Relaxed structures: amorphous SiO2/HfO2 with an oxide layer of 50% Ga and 50% P

Each slab has the added oxide between SiO2 below and HfO2 above. Learned potentials melted, quenched and relaxed it. DFT then relaxed only its middle, for up to 12 steps.

A slab (Ga4Hf24O112P4Si24), relaxed in r2SCAN:
168
Lattice="10.5 0 0 0 10.5 0 0 0 30" pbc="T T F"
O 3.533 9.895 5.435
O 1.272 0.677 5.524
O 3.287 2.171 5.491
O 3.229 7.18 5.785
O 9.991 2.781 5.878
Si 2.821 0.724 6.038
O 2.45 4.68 6.002
O 9.232 0.253 6.227
O 5.011 3.895 6.179
Si 0.002 1.269 6.285
O 7.404 2.807 6.334
Si 3.462 3.5 6.398
Si 3.416 8.642 6.466
Si 2.376 6.126 6.696
Si 8.826 3.444 6.806
O 8.62 5.064 6.905
O 0.836 6.633 6.858
Si 6.089 3.212 7.182
O 1.993 8.897 7.261
O 4.726 8.61 7.399
O 7.237 9.408 7.353
Si 8.752 9.887 7.527
O 3.221 0.674 7.644
O 6.768 6.92 7.598
O 9.786 8.64 7.699
O 0.48 1.343 7.845
Si 0.744 7.982 7.788
O 5.498 1.942 8.004
O 3.233 3.182 7.997
Si 7.53 5.58 8.02
Si 6.188 8.374 8.017
O 6.457 4.384 8.233
O 3.021 6.167 8.211
O 9.069 2.975 8.348
Si 3.953 1.817 8.546
O 8.807 0.345 8.846
Si 9.789 1.639 8.905
O 1.016 4.714 9.343
O 1.016 7.441 9.298
O 8.247 5.49 9.485
Si 1.911 6.087 9.471
O 6.243 8.647 9.627
O 3.655 1.667 10.102
O 0.13 2.169 10.194
O 8.016 2.678 10.585
Si 0.536 3.71 10.559
Si 8.249 4.341 10.657
O 2.53 6.103 10.971
O 7.358 0.158 11.139
Si 6.284 9.405 11.074
O 4.874 10.222 11.243
O 9.747 4.419 11.263
O 4.359 4.423 11.425
Si 4.375 1.214 11.463
O 1.801 3.64 11.546
O 5.717 2.271 11.554
O 6.985 4.719 11.594
Si 7.354 1.67 11.678
Si 2.863 4.811 11.909
Si 5.688 3.959 12.161
O 6.505 8.402 12.287
O 3.604 1.457 12.813
O 7.596 1.927 13.212
O 2.877 4.899 13.509
O 4.012 8.712 13.598
O 5.682 3.946 13.728
O 1.7 7.762 13.99
Ga 5.812 8.464 13.955
O 2.077 10.254 14.037
Si 2.741 1.265 14.2
O 1.714 2.519 14.178
P 2.704 8.841 14.386
Si 1.999 4.059 14.639
Ga 6.856 2.905 14.658
O 0.641 4.891 14.776
O 6.247 6.955 14.915
O 6.385 9.997 14.886
Ga 0.87 6.606 15.235
O 8.587 3.226 15.339
O 3.57 1.343 15.547
O 8.36 0.77 15.65
O 3.017 8.78 15.863
O 2.891 4.042 16.032
O 10.217 7.563 16.142
P 7.283 10.188 16.097
O 5.892 2.648 16.159
P 8.975 2.124 16.3
O 4.583 5.847 16.373
P 5.84 6.772 16.39
O 10.466 1.962 16.498
O 8.048 8.952 16.462
O 2.019 6.419 16.752
O 5.497 8.145 16.937
Hf 4.146 2.624 17
O 6.86 6.012 17.232
Si 3.267 5.555 17.345
O 0.959 9.797 17.253
O 6.544 0.176 17.378
O 8.283 2.226 17.624
Hf 2.315 8.331 17.724
Hf 9.7 8.602 17.655
Hf 0.992 1.105 18.127
O 2.945 1.464 18.26
O 3.442 4.263 18.34
Ga 5.655 9.259 18.49
O 3.773 9.45 18.498
O 3.514 6.761 18.557
O 9.376 10.476 18.613
O 8.771 7.196 18.857
O 5.362 2.792 18.958
O 0.738 7.926 19.026
Hf 7.039 1.79 19.115
O 7.85 3.924 19.324
Hf 7.22 5.883 19.271
O 0.086 2.295 19.562
O 6.05 7.771 19.581
O 5.671 0.263 19.727
O 1.37 0.095 19.936
Hf 3.544 0.246 20.126
O 0.305 5.246 20.128
Hf 4.142 3.864 20.297
O 5.559 5.357 20.285
Hf 9.569 3.79 20.402
Hf 4.312 7.109 20.426
Hf 10.032 7.07 20.444
Hf 9.899 0.253 20.498
O 8.329 1.754 20.813
O 3.308 2.107 20.926
O 9.095 8.972 20.941
O 3.132 5.492 20.953
O 8.435 5.71 20.972
O 3.355 8.875 20.953
O 4.469 0.234 22.567
O 9.72 0.224 22.581
O 4.47 3.731 22.567
O 9.722 3.725 22.584
O 4.471 7.232 22.563
O 9.722 7.228 22.584
O 1.942 0.228 22.762
O 7.194 0.237 22.774
O 1.944 3.731 22.765
O 7.196 3.734 22.772
O 1.941 7.231 22.761
O 7.198 7.236 22.773
Hf 3.061 1.98 23.048
Hf 3.06 5.483 23.048
Hf 3.06 8.98 23.046
Hf 8.312 1.984 23.068
Hf 8.313 5.484 23.068
Hf 8.312 8.986 23.066
Hf 0.48 0.226 24.161
Hf 5.721 0.236 24.155
Hf 0.481 3.727 24.163
Hf 5.722 3.735 24.155
Hf 0.48 7.228 24.163
Hf 5.722 7.235 24.152
O 4.431 1.987 24.524
O 9.689 1.977 24.536
O 4.429 5.488 24.522
O 9.685 5.476 24.541
O 4.429 8.985 24.52
O 9.685 8.984 24.54
O 1.631 1.977 24.58
O 6.872 1.987 24.59
O 1.628 5.482 24.58
O 6.869 5.485 24.585
O 1.629 8.975 24.58
O 6.869 8.987 24.586

A slab (Ga4Hf24O112P4Si24), relaxed in r2SCAN:
168
Lattice="10.5 0 0 0 10.5 0 0 0 29" pbc="T T F"
O 6.418 1.572 5.082
O 6.151 4.342 5.108
O 4.098 6.416 5.083
O 1.29 6.825 5.128
O 9.166 7.465 5.228
O 8.534 3.008 5.255
O 7.341 9.453 5.389
O 4.811 10.078 5.647
O 0.769 2.7 5.654
Si 6.956 3.012 5.652
O 10.021 4.987 5.717
Si 5.498 5.743 5.716
O 6.619 6.899 5.66
Si 6.309 0.128 5.842
Si 2.75 7.057 5.822
Si 10.364 6.546 5.858
Si 7.791 7.989 5.942
O 2.642 0.963 6.112
Si 9.867 3.431 6.063
O 2.774 8.665 6.053
Si 3.431 10.082 6.476
Si 2.055 2.389 6.61
O 3.116 3.634 6.631
O 5.06 5.32 7.222
O 2.64 6.227 7.216
O 6.863 2.955 7.285
O 6.517 0.387 7.427
O 10.346 6.828 7.469
O 8.091 8.083 7.55
O 9.66 3.035 7.637
Si 3.524 4.917 7.575
O 3.594 10.123 8.082
O 1.585 2.335 8.169
Si 6.589 1.735 8.312
Si 9.029 7.041 8.389
O 8.13 5.674 8.563
Si 0.21 2.839 8.834
O 5.217 2.187 8.988
O 3.441 4.168 9.046
O 7.724 1.633 9.448
O 0.311 4.267 9.594
Si 3.508 10.216 9.686
Si 3.931 2.757 9.774
O 9.464 7.609 9.84
O 10.405 1.697 9.912
O 3.24 1.298 10.065
Si 7.391 5.716 10.094
O 4.809 9.357 10.247
O 6.696 7.258 10.306
O 2.161 9.549 10.288
O 6.237 4.654 10.529
O 7.228 10.009 10.771
Si 6.2 8.75 10.89
Si 7.574 1.081 10.972
Si 10.196 4.661 11.045
O 8.604 5.032 10.99
O 4.237 3.271 11.285
Si 9.92 7.441 11.406
Si 10.369 1.738 11.53
O 0.349 6.078 11.479
O 6.535 2.127 11.671
Si 5.777 3.566 11.669
Si 1.546 9.713 11.786
O 8.902 1.161 11.89
O 0.279 8.712 11.88
O 10.465 3.327 11.97
O 0.993 0.733 12.113
O 8.57 7.391 12.318
O 6.038 8.617 12.502
O 2.71 9.299 12.799
O 5.782 4.179 13.188
O 10.287 6.539 13.976
Si 6.238 9.156 14.008
Ga 8.527 7.134 14.096
O 6.575 0.188 14.387
O 3.009 3.094 14.445
Ga 4.593 3.858 14.441
Ga 3.227 8.63 14.354
O 2.263 6.973 14.658
O 4.967 8.476 14.75
O 7.646 8.594 14.781
P 0.756 6.719 15.099
O 0.086 2.811 15.238
O 7.95 5.996 15.513
O 2.424 9.854 15.475
O 8.085 2.135 15.662
Ga 1.866 2.837 15.783
O 0.986 5.378 15.832
O 4.646 4.757 16.049
O 0.282 7.828 16.015
P 9.542 2.108 16.105
Hf 7.78 10.463 16.07
O 9.824 0.612 16.228
Hf 2.99 5.86 16.531
O 3.582 7.712 16.806
O 2.023 1.34 16.853
O 5.914 10.015 16.883
P 2.307 10.368 16.862
P 7.792 6.043 17.029
O 2.045 3.813 17.399
O 9.671 2.869 17.534
O 6.778 7.121 17.5
O 7.239 4.71 17.566
O 8.808 9.121 17.562
O 9.21 6.205 17.694
O 4.329 2.505 17.841
Hf 5.162 8.339 17.837
O 1.285 9.651 17.777
O 3.594 10.175 17.81
O 7.654 0.911 18.079
O 1.34 6.377 18.054
Hf 10.456 8.041 18.125
Hf 5.321 4.187 18.194
Hf 0.288 4.61 18.231
O 4.055 5.823 18.268
Hf 5.581 0.927 18.429
O 6.474 2.754 19.175
O 6.22 9.564 19.298
Hf 8.444 2.56 19.354
Hf 8.205 9.74 19.439
Hf 2.833 2.745 19.474
O 1.689 1.146 19.685
O 1.678 4.486 19.744
Hf 2.661 6.45 19.654
O 4.091 8.054 19.716
Hf 2.541 9.88 19.672
O 9.55 4.192 19.775
O 1.502 8.126 19.772
O 9.424 8.172 19.869
O 4.248 0.928 19.991
O 9.294 0.891 20.008
O 4.349 4.179 19.994
O 3.025 2.7 21.625
O 8.275 2.7 21.628
O 3.025 6.203 21.626
O 8.275 6.201 21.628
O 3.026 9.7 21.625
O 8.276 9.699 21.627
O 0.303 2.698 21.828
O 5.554 2.7 21.823
O 0.303 6.197 21.826
O 5.554 6.199 21.823
O 0.304 9.698 21.825
O 5.554 9.7 21.822
Hf 9.693 0.946 22.113
Hf 4.443 0.951 22.11
Hf 9.691 4.447 22.114
Hf 4.442 4.45 22.109
Hf 4.441 7.949 22.108
Hf 9.691 7.947 22.113
Hf 1.779 2.697 23.213
Hf 7.028 2.698 23.213
Hf 1.779 6.197 23.213
Hf 7.028 6.199 23.213
Hf 1.78 9.696 23.212
Hf 7.027 9.699 23.212
O 0.634 0.946 23.638
O 3.076 0.949 23.582
O 5.883 0.95 23.635
O 8.325 0.948 23.585
O 0.633 4.447 23.641
O 3.074 4.449 23.581
O 5.883 4.45 23.636
O 8.324 4.45 23.587
O 0.635 7.947 23.638
O 3.075 7.95 23.584
O 5.883 7.95 23.634
O 8.324 7.95 23.587

A slab (Ga4Hf24O112P4Si24), relaxed in r2SCAN:
168
Lattice="10.5 0 0 0 10.5 0 0 0 29" pbc="T T F"
O 2.559 4.74 5.031
O 4.433 6.752 5.044
O 5.259 4.156 5.1
O 10.474 4.151 5.367
Si 4.066 5.213 5.478
O 2.59 8.597 5.477
O 5.133 9.379 5.54
O 5.955 1.586 5.585
O 7.864 3.404 5.778
O 10.284 9.016 5.755
Si 4.122 8.143 5.883
Si 6.244 3.152 5.965
Si 1.242 4.993 5.982
O 0.971 6.608 6.013
O 7.634 10.082 6.041
Si 6.064 0.06 6.199
Si 1.165 8.214 6.185
Si 9.262 3.897 6.442
Si 8.955 9.348 6.681
O 3.843 5.244 7.077
O 9.126 5.378 7.084
O 8.441 7.936 7.255
O 5.896 3.523 7.51
O 1.379 4.453 7.534
O 4.256 7.725 7.482
O 5.434 0.229 7.698
O 9.848 2.943 7.657
O 1.408 8.662 7.718
O 6.817 6.023 7.858
Si 8.358 6.497 7.934
O 9.446 10.3 7.895
Si 3.867 6.323 8.271
Si 0.545 3.571 8.631
Si 6.134 4.733 8.572
O 2.387 6.583 8.943
Si 1.711 8.067 9.185
Si 5.731 0.224 9.265
O 1.633 2.669 9.333
O 4.86 5.521 9.278
O 6.743 1.468 9.445
O 8.998 6.504 9.419
Si 10.095 9.956 9.396
O 6.325 9.277 9.697
O 0.857 0.384 9.827
O 6.98 4.051 9.801
O 10.278 4.314 9.839
O 0.209 8.468 9.755
O 2.847 8.733 10.114
O 4.547 0.479 10.348
O 8.913 10.309 10.426
Si 1.395 1.691 10.577
Si 6.752 2.636 10.567
Si 9.736 5.63 10.574
Si 6.335 8.854 11.268
O 2.721 1.809 11.433
O 5.338 2.696 11.371
O 0.489 6.296 11.367
O 7.212 7.52 11.38
Si 4.289 1.475 11.632
O 7.904 2.074 11.575
Si 8.293 0.493 11.736
O 0.251 2.172 11.673
Si 3.272 8.435 11.662
O 8.649 5.392 11.758
O 4.873 8.551 11.844
O 2.884 6.897 12.073
O 7.011 10.085 12.125
Si 7.922 6.629 12.506
O 2.459 9.462 12.556
Si 1.456 6.409 12.666
O 9.46 0.456 12.898
P 10.42 1.677 13.125
O 4.333 0.977 13.162
O 1.559 4.861 13.359
O 8.868 7.508 13.433
O 6.747 6.003 13.465
Ga 2.77 0.251 13.762
O 1.17 1.247 13.849
O 1.016 7.481 13.792
O 9.669 2.727 13.883
P 1.732 4.617 14.921
P 6.672 5.853 15.004
O 5.204 5.666 15.244
Ga 8.912 7.863 15.177
O 2.736 3.524 15.331
O 2.399 5.962 15.324
O 7.555 4.648 15.359
O 2.5 9.931 15.396
O 0.362 4.354 15.536
O 8.867 9.671 15.532
Hf 1.664 7.967 15.608
O 7.234 7.114 15.733
O 7.99 1.504 15.847
Hf 8.995 3.351 15.805
O 10.292 7.21 16.224
P 8.294 0.17 16.559
Ga 4.03 5.876 16.647
O 3.433 7.691 16.667
O 0.822 9.172 17.203
Ga 2.101 10.479 17.157
O 7.164 9.949 17.339
Hf 3.478 3.12 17.355
O 9.337 0.583 17.632
O 4.991 4.348 17.603
O 2.529 5.102 17.606
O 4.713 1.625 17.714
O 1.849 1.727 17.685
O 9.086 3.653 17.671
O 5.34 6.697 17.988
O 8.599 6.407 18.116
Hf 10.304 7.66 18.285
Hf 7.02 7.769 18.441
O 3.331 9.87 18.378
Hf 3.724 7.952 18.632
O 1.743 7.357 18.789
O 8.837 8.782 19.151
O 5.524 8.942 19.204
Hf 5.009 0.443 19.251
Hf 8.931 4.739 19.346
O 3.081 3.599 19.437
Hf 5.468 5.057 19.504
Hf 1.832 5.357 19.495
Hf 8.71 0.231 19.55
O 0.419 3.81 19.572
O 7.095 4.021 19.617
Hf 1.617 2.157 19.655
O 10.391 6.269 19.931
O 6.933 0.979 19.96
O 3.668 6.312 20.04
O 6.819 6.582 20.043
O 10.415 1.117 20.071
O 3.404 1.203 20.151
O 1.716 5.089 21.706
O 5.217 5.09 21.706
O 8.718 5.089 21.704
O 1.717 10.338 21.707
O 5.216 10.339 21.707
O 8.719 10.339 21.707
O 1.717 2.364 21.899
O 5.217 2.365 21.901
O 8.714 2.365 21.899
O 1.716 7.616 21.897
O 5.217 7.616 21.901
O 8.716 7.615 21.899
Hf 3.466 1.249 22.19
Hf 6.966 1.25 22.19
Hf 10.465 1.25 22.189
Hf 3.466 6.501 22.188
Hf 6.966 6.501 22.188
Hf 10.466 6.5 22.188
Hf 1.717 3.835 23.288
Hf 5.217 3.836 23.289
Hf 8.716 3.836 23.289
Hf 1.717 9.085 23.29
Hf 5.217 9.086 23.291
Hf 8.718 9.085 23.291
O 3.467 2.689 23.715
O 6.966 2.688 23.717
O 10.466 2.689 23.712
O 3.466 5.13 23.662
O 6.968 5.129 23.662
O 10.465 5.13 23.662
O 3.466 7.938 23.714
O 6.967 7.937 23.716
O 10.467 7.938 23.713
O 3.466 10.38 23.665
O 6.966 10.378 23.664
O 10.467 10.38 23.664

A slab (Ga4Hf24O112P4Si24), relaxed in r2SCAN:
168
Lattice="10.5 0 0 0 10.5 0 0 0 29" pbc="T T F"
O 8.712 0.802 5.043
O 3.571 0.845 5.21
O 0.924 1.578 5.157
O 3.072 6.178 5.199
O 9.361 3.34 5.285
O 2.744 3.464 5.298
O 6.132 10.405 5.441
O 8.337 8.736 5.484
Si 9.87 1.815 5.622
O 0.664 5.128 5.606
Si 2.43 1.911 5.727
O 8.807 6.131 5.694
O 4.128 8.732 5.668
Si 2.249 4.91 5.847
Si 7.721 10.218 5.786
Si 9.651 4.77 6.028
Si 4.583 10.281 5.968
Si 3.612 7.319 6.255
Si 8.448 7.494 6.524
O 4.711 6.505 7.133
O 9.931 1.533 7.226
O 7.008 7.413 7.218
O 2.352 7.602 7.264
O 2.51 1.845 7.354
O 7.852 10.403 7.399
O 2.392 4.998 7.472
O 4.439 0.126 7.571
O 9.295 4.494 7.601
O 9.434 7.773 7.802
O 7.606 2.42 7.895
O 6.715 4.896 7.983
Si 6.062 6.389 7.993
Si 8.604 1.15 8.08
Si 2.115 6.365 8.303
Si 3.667 1.329 8.372
Si 7.96 3.932 8.353
O 4.771 2.489 8.748
O 0.664 6.402 8.966
Si 10.089 7.612 9.285
O 5.892 6.843 9.544
O 8.737 0.845 9.639
O 3.091 6.463 9.617
O 3.049 0.843 9.81
O 8.333 3.984 9.922
O 3.116 3.814 10.048
Si 4.628 3.302 10.103
O 0.082 8.822 10.102
O 8.93 6.835 10.217
O 0.462 3.819 10.379
O 5.683 4.431 10.404
O 0.572 0.846 10.597
Si 5.782 5.961 10.891
Si 9.551 0.926 11.007
Si 9.471 3.832 11.037
Si 2.058 0.962 11.087
Si 1.891 3.806 11.099
Si 2.972 6.417 11.217
O 4.883 2.305 11.387
O 7.287 8.601 11.429
Si 8.162 7.236 11.525
O 6.458 0.485 11.729
O 9.271 2.368 11.721
O 4.484 6.311 11.776
O 2.393 7.779 11.81
O 2.151 2.399 11.881
O 2.107 5.203 11.898
O 7.048 6.125 11.866
O 9.417 4.922 12.212
O 9.007 10.428 12.159
O 2.304 10.357 12.25
Si 7.512 9.871 12.366
P 5.699 1.597 12.45
Si 2.082 8.909 12.833
O 8.971 7.577 12.969
O 6.619 2.538 13.211
O 4.669 0.946 13.372
O 0.651 8.607 13.565
O 7.166 9.723 13.929
Ga 9.661 4.703 13.957
O 0.678 3.561 14.074
P 9.974 7.763 14.102
O 3.142 8.793 14.12
O 10.374 6.38 14.599
Ga 7.562 2.539 14.833
Ga 4.146 1.653 14.932
O 3.06 3.13 14.876
O 8.327 4.148 15.025
P 1.587 3.354 15.259
O 9.447 8.596 15.292
Ga 8.184 10.014 15.391
O 8.547 1.257 15.638
P 3.262 9.229 15.589
O 3.225 0.26 15.727
O 5.776 1.948 15.792
O 1.157 2.135 16.117
O 4.58 8.675 16.105
O 1.462 4.602 16.172
O 2.028 8.704 16.373
O 7.495 9.637 17.122
O 9.735 6.875 17.639
O 9.649 3.361 17.688
O 7.013 6.734 17.688
Hf 5.897 8.518 17.746
Hf 5.83 1.836 17.762
O 4.472 3.416 17.771
O 6.995 3.547 17.753
Hf 0.32 5.091 17.764
O 4.537 6.768 17.824
Hf 0.609 8.414 17.845
O 10.232 10.319 17.812
Hf 0.455 1.77 17.936
O 5.004 10.445 17.97
Hf 5.807 5.15 18.202
O 1.614 6.523 18.383
O 2.26 1.321 18.77
O 1.436 3.682 18.754
O 7.388 1.421 19.055
O 2.174 8.87 19.084
Hf 8.55 10.223 19.103
Hf 8.389 3.352 19.246
Hf 8.397 6.869 19.226
Hf 3.235 3.206 19.293
Hf 3.28 7.019 19.286
Hf 3.533 10.362 19.304
O 7.292 8.649 19.428
O 9.81 1.643 19.721
O 4.277 5.088 19.73
O 7.156 5.142 19.68
O 9.725 5.12 19.656
O 9.868 8.527 19.664
O 4.629 8.571 19.719
O 4.606 1.678 19.771
O 3.382 3.346 21.379
O 8.636 3.364 21.379
O 3.387 6.835 21.385
O 8.639 6.864 21.377
O 3.381 10.358 21.388
O 8.634 10.353 21.387
O 0.659 3.357 21.581
O 5.911 3.355 21.567
O 0.666 6.858 21.577
O 5.912 6.851 21.568
O 0.66 10.354 21.593
O 5.906 10.356 21.582
Hf 4.79 1.607 21.869
Hf 10.047 1.607 21.871
Hf 4.791 5.101 21.863
Hf 10.046 5.11 21.864
Hf 4.798 8.601 21.866
Hf 10.047 8.605 21.876
Hf 2.131 3.353 22.968
Hf 7.375 3.359 22.959
Hf 2.13 6.849 22.97
Hf 7.38 6.855 22.959
Hf 2.131 10.353 22.976
Hf 7.378 10.357 22.967
O 3.421 1.606 23.345
O 8.667 1.613 23.333
O 3.42 5.093 23.339
O 8.667 5.114 23.33
O 3.422 8.597 23.333
O 8.67 8.606 23.343
O 0.98 1.608 23.401
O 6.228 1.612 23.392
O 0.977 5.107 23.397
O 6.226 5.106 23.388
O 0.982 8.599 23.407
O 6.231 8.603 23.391

A slab (Ga4Hf24O112P4Si24), relaxed in r2SCAN:
168
Lattice="10.5 0 0 0 10.5 0 0 0 30" pbc="T T F"
O 4.519 5.859 5.426
O 4.384 8.617 5.527
O 6.736 7.377 5.565
O 4.951 3.143 5.76
O 8.844 5.83 5.903
Si 5.155 7.275 5.948
O 5.227 0.574 5.962
O 8.979 3.137 6.102
O 2.621 10.382 6.214
O 0.638 4.596 6.359
Si 4.517 4.554 6.417
Si 4.161 9.939 6.434
Si 8.043 7.101 6.499
O 8.569 0.456 6.608
Si 9.541 4.578 6.618
O 9.036 8.365 6.561
O 1.422 2.11 6.669
Si 5.426 1.963 6.777
Si 8.461 1.982 7.124
O 3.075 4.313 7.11
Si 1.624 3.633 7.224
Si 1.598 0.597 7.25
O 6.899 2.22 7.343
Si 9.264 9.726 7.398
O 0.322 10.137 7.443
O 5.689 4.797 7.523
O 5.017 7.252 7.575
O 7.51 6.721 7.997
O 4.508 1.939 8.131
O 4.37 9.854 8.073
O 9.303 4.631 8.252
Si 6.006 6.187 8.296
O 9.339 2.092 8.505
O 2.257 0.732 8.728
O 1.1 3.578 8.777
Si 3.866 0.668 8.915
O 8.564 9.489 8.865
Si 10.008 3.449 9.137
O 5.667 6.2 9.906
O 4.346 0.498 10.44
Si 8.718 9.4 10.458
O 10.059 3.13 10.692
O 8.376 7.873 10.904
O 4.531 8.383 10.933
O 10.156 9.892 10.925
O 9.578 5.429 11.005
O 2.24 9.667 11.098
Si 4.975 6.853 11.237
O 7.577 10.316 11.282
Si 3.821 9.763 11.367
O 3.648 6.001 11.68
Si 9.243 6.801 11.736
Si 0.945 10.3 11.838
Si 10.325 4.226 11.852
O 0.16 7.502 12.027
O 0.882 1.348 12.15
O 1.349 4.777 12.219
O 5.993 6.91 12.515
P 7.415 0.027 12.825
Si 2.546 5.676 12.822
O 4.142 10.091 12.921
O 6.276 1.05 13.067
O 8.632 6.282 13.134
O 9.684 3.573 13.159
O 0.991 9.571 13.315
O 8.702 0.527 13.422
Ga 10.161 1.837 13.418
O 6.902 9.194 13.417
Si 0.705 8.01 13.461
O 2.038 7.06 13.588
Si 4.814 0.742 13.83
Si 6.179 7.73 13.917
O 3.925 2.031 13.951
O 3.277 5.097 14.184
O 10.041 7.858 14.565
Si 8.821 6.775 14.667
O 4.782 7.751 14.694
O 0.554 1.761 14.952
Ga 3.836 3.51 15.013
O 7.315 7.278 14.986
O 5.245 0.063 15.28
Ga 3.513 6.73 15.482
O 5.458 3.806 15.697
O 9.305 5.747 15.778
O 2.119 7.922 16.049
O 2.652 3.155 16.403
O 7.659 2.367 16.495
Hf 1.159 1.763 16.704
O 1.744 10.323 16.79
P 5.366 10.291 16.809
O 3.639 5.689 16.942
Ga 5.923 2.897 17.124
O 9.994 3.244 17.06
P 1.48 8.838 17.059
O 10.475 8.589 17.244
O 6.659 9.558 17.161
O 9.688 0.897 17.28
O 4.183 9.493 17.325
P 8.863 2.168 17.391
O 5.326 1.159 17.514
Hf 9.975 5.209 17.52
Hf 3.049 4.333 18.192
O 1.233 5.588 18.436
O 1.935 8.556 18.559
O 1.706 2.716 18.669
O 4.88 3.288 18.693
O 8.536 5.114 18.676
O 8.378 2.41 18.81
O 5.201 7.615 18.984
O 8.597 7.668 18.999
Hf 6.889 8.807 19.138
Hf 10.076 9.123 19.222
Hf 3.777 9.155 19.377
O 8.339 10.115 19.756
O 5.544 10.196 19.838
O 0.216 0.373 19.934
O 3.152 0.458 19.915
O 3.312 5.374 20.032
Hf 4.992 1.718 20.199
Hf 1.62 1.756 20.409
Hf 8.389 6.122 20.43
Hf 1.445 6.378 20.425
Hf 8.746 1.445 20.516
Hf 5.078 6.318 20.53
O 6.642 5.18 20.583
O 0.19 8.043 20.749
O 10.302 5.46 20.764
O 6.836 2.192 20.903
O 6.86 7.753 20.937
O 3.334 7.877 20.895
O 10.32 2.628 21.001
O 3.407 2.711 20.986
O 1.611 1.41 22.585
O 5.103 1.408 22.587
O 8.598 1.408 22.587
O 1.607 6.666 22.561
O 5.101 6.661 22.565
O 8.599 6.663 22.561
O 1.607 3.937 22.77
O 5.103 3.934 22.781
O 8.604 3.933 22.776
O 1.61 9.193 22.759
O 5.112 9.191 22.762
O 8.607 9.191 22.759
Hf 3.359 8.074 23.04
Hf 6.858 8.073 23.043
Hf 10.358 8.076 23.039
Hf 3.355 2.819 23.073
Hf 6.852 2.82 23.074
Hf 10.356 2.822 23.068
Hf 1.607 5.415 24.149
Hf 1.611 0.152 24.163
Hf 5.11 0.152 24.166
Hf 8.608 0.152 24.165
Hf 5.103 5.415 24.157
Hf 8.605 5.414 24.151
O 3.357 1.446 24.547
O 6.852 1.448 24.548
O 10.357 1.447 24.538
O 3.353 6.706 24.518
O 6.852 6.707 24.519
O 10.354 6.706 24.511
O 3.352 4.264 24.593
O 6.855 4.267 24.591
O 10.357 4.267 24.585
O 3.361 9.502 24.577
O 6.862 9.503 24.582
O 10.359 9.504 24.577
